Relaxed structures: P42/nmc HfO2(101) on Fm-3m SrF2(111)

2 cells of HfO2(101) on 3 of SrF2(111), with [1-1-1] along [1-21]; the film is strained by −0.8% and −2.2% in the plane and +2.9% along its normal. The learned potential PET-MAD placed the film on the substrate, for up to three pairs of terminations. DFT then relaxed up to 6 Å on each side of the interface, with the rest of the substrate held and the rest of the film rigid, and the same atoms of each slab alone.

The interface (36 F, 28 Hf, 56 O and 18 Sr atoms), relaxed in r2SCAN+rVV10:
138
Lattice="0 7.0715 0 -6.1241 -3.5358 0 0 0 53.76" pbc="T T F"
F -6.12 -3.534 6.964
F -4.078 0.002 6.964
F -2.037 3.538 6.964
Sr -6.122 1.178 7.779
Sr -2.039 1.178 7.779
Sr -4.081 4.714 7.779
F -6.12 -1.179 8.618
F -4.079 2.357 8.618
F -2.038 5.893 8.618
F -4.081 -2.356 10.256
F -6.123 1.18 10.256
F -2.04 1.18 10.256
Sr -2.043 -1.178 11.095
Sr -4.085 2.357 11.095
Sr -0.002 2.357 11.095
F -4.083 0 11.932
F 0 0 11.932
F -2.041 3.536 11.932
F -2.041 -1.179 13.599
F -4.083 2.357 13.599
F 0 2.357 13.599
Sr -4.083 0 14.432
Sr 0 0 14.432
Sr -2.041 3.536 14.432
F -4.083 -2.357 15.265
F -2.041 1.179 15.265
F 0 4.714 15.265
F -4.083 0 16.932
F 0 0 16.932
F -2.041 3.536 16.932
Sr -4.083 -2.357 17.766
Sr -2.041 1.179 17.766
Sr 0 4.714 17.766
F -2.041 -1.179 18.599
F -4.083 2.357 18.599
F 0 2.357 18.599
F -4.083 -2.357 20.266
F -2.041 1.179 20.266
F 0 4.714 20.266
Sr -4.054 2.363 21.128
Sr -0.014 2.372 21.101
Sr -2.057 5.876 21.07
F -6.112 3.518 21.942
F -2.03 3.541 21.948
F -4.113 0.019 21.953
F -2.114 5.847 23.487
F -0.105 2.352 23.586
F -3.926 2.398 23.676
Sr -0.083 -0.029 24.367
Sr -4.128 -0.002 24.468
Sr -1.964 3.634 24.606
F -5.984 1.298 25.195
F -4.517 -2.249 25.47
F -2.086 -0.327 25.814
O -1.057 2.116 26.476
O -4.041 2.722 26.94
O -4.368 -0.175 27.021
O -1.293 4.703 27.319
Hf -5.439 -2.012 27.448
Hf -5.407 1.452 27.735
Hf -2.393 -0.646 27.851
O -0.314 -0.155 27.992
Hf -2.288 3.02 27.95
O -3.566 4.854 28.458
O -2.847 1.141 28.732
O -0.138 2.803 28.789
O -5.287 1.574 29.76
O -2.308 3.195 30.043
O -2.064 -0.842 30.102
O -5.246 -2.517 30.439
Hf -3.233 1.205 30.744
Hf -0.204 2.85 30.812
Hf -3.305 4.748 30.91
Hf -0.191 6.464 30.975
O -4.338 -0.378 31.374
O -1.336 1.282 31.489
O -4.144 2.714 31.79
O -0.969 4.536 31.781
O -3.29 4.827 32.999
O -0.228 6.595 32.999
O -3.084 0.925 33.306
O -0.022 2.692 33.306
Hf -4.187 2.841 33.846
Hf -1.125 4.609 33.846
Hf -4.213 -0.657 33.959
Hf -1.151 1.111 33.959
O -5.317 1.264 34.508
O -2.255 3.031 34.508
O -5.107 -2.642 34.808
O -2.045 -0.874 34.808
O -4.281 -0.528 36.014
O -1.219 1.24 36.014
O -4.075 2.641 36.321
O -1.014 4.409 36.321
Hf -5.178 -2.514 36.861
Hf -2.116 -0.747 36.861
Hf -5.204 1.06 36.975
Hf -2.142 2.828 36.975
O -3.246 4.748 37.523
O -0.184 6.516 37.523
O -6.098 -0.925 37.823
O -3.036 0.843 37.823
O -5.272 1.189 39.03
O -2.21 2.957 39.03
O -5.067 -2.714 39.337
O -2.004 -0.946 39.337
Hf -3.107 0.97 39.877
Hf -0.045 2.738 39.877
Hf -3.133 4.544 39.991
Hf -0.071 6.312 39.991
O -4.237 -0.607 40.539
O -1.175 1.161 40.539
O -4.027 2.559 40.839
O -0.965 4.327 40.839
O -3.184 4.636 42.051
O -0.122 6.404 42.051
O -6.057 -0.994 42.331
O -2.994 0.774 42.331
Hf -4.097 2.684 42.925
Hf -1.035 4.452 42.925
Hf -4.107 -0.837 42.969
Hf -1.045 0.931 42.969
O -5.205 1.069 43.59
O -2.143 2.837 43.59
O -5.029 -2.78 43.831
O -1.967 -1.012 43.831
O -4.159 -0.755 45.022
O -1.097 1.013 45.022
O -3.982 2.494 45.239
O -0.92 4.262 45.239
Hf -5.111 -2.641 45.913
Hf -2.049 -0.873 45.913
Hf -5.076 0.871 45.878
Hf -2.014 2.639 45.878
O -3.109 4.508 46.613
O -0.047 6.276 46.613
O -6.056 -1.02 46.791
O -2.994 0.748 46.791

The strained slab of P42/nmc HfO2(101) alone (28 Hf and 56 O atoms), relaxed in r2SCAN+rVV10:
84
Lattice="0 7.0715 0 -6.1241 -3.5358 0 0 0 33.6" pbc="T T F"
O -4.332 -0.442 6.936
O -1.27 1.326 6.939
O -4.214 2.881 7.112
O -1.153 4.648 7.112
Hf -5.294 -2.329 7.845
Hf -2.233 -0.56 7.844
Hf -5.273 1.181 7.811
Hf -2.211 2.949 7.81
O -3.333 4.886 8.489
O -0.27 6.651 8.486
O -3.168 1.069 8.694
O -0.103 2.838 8.693
O -5.355 1.324 9.893
O -2.292 3.091 9.892
O -5.184 -2.516 10.129
O -2.121 -0.747 10.13
Hf -3.217 1.151 10.748
Hf -0.155 2.918 10.748
Hf -3.227 4.702 10.796
Hf -0.165 6.47 10.796
O -4.328 -0.461 11.39
O -1.267 1.309 11.391
O -4.139 2.755 11.665
O -1.078 4.523 11.665
O -3.295 4.83 12.882
O -0.233 6.598 12.882
O -3.089 0.927 13.188
O -0.027 2.695 13.188
Hf -4.191 2.843 13.729
Hf -1.129 4.611 13.729
Hf -4.217 -0.655 13.842
Hf -1.155 1.113 13.842
O -5.322 1.266 14.391
O -2.26 3.034 14.391
O -5.112 -2.639 14.691
O -2.05 -0.871 14.691
O -4.286 -0.525 15.898
O -1.224 1.243 15.898
O -4.08 2.644 16.204
O -1.018 4.411 16.204
Hf -5.183 -2.512 16.744
Hf -2.12 -0.744 16.744
Hf -5.208 1.062 16.858
Hf -2.146 2.83 16.858
O -3.251 4.75 17.406
O -0.189 6.518 17.406
O -6.103 -0.923 17.706
O -3.041 0.845 17.706
O -5.277 1.191 18.913
O -2.215 2.959 18.913
O -5.071 -2.711 19.22
O -2.009 -0.944 19.22
Hf -3.111 0.973 19.76
Hf -0.049 2.74 19.76
Hf -3.138 4.546 19.874
Hf -0.075 6.314 19.874
O -4.242 -0.605 20.422
O -1.18 1.163 20.422
O -4.032 2.562 20.722
O -0.97 4.33 20.722
O -3.189 4.639 21.934
O -0.127 6.407 21.934
O -6.061 -0.991 22.214
O -2.999 0.777 22.214
Hf -4.102 2.687 22.808
Hf -1.04 4.455 22.808
Hf -4.112 -0.835 22.852
Hf -1.05 0.933 22.852
O -5.21 1.072 23.473
O -2.148 2.84 23.473
O -5.033 -2.777 23.714
O -1.971 -1.01 23.714
O -4.164 -0.752 24.905
O -1.102 1.016 24.905
O -3.986 2.497 25.122
O -0.924 4.265 25.122
Hf -5.116 -2.638 25.796
Hf -2.054 -0.87 25.796
Hf -5.081 0.873 25.761
Hf -2.019 2.641 25.761
O -3.113 4.51 26.496
O -0.051 6.278 26.496
O -6.061 -1.017 26.674
O -2.999 0.751 26.674
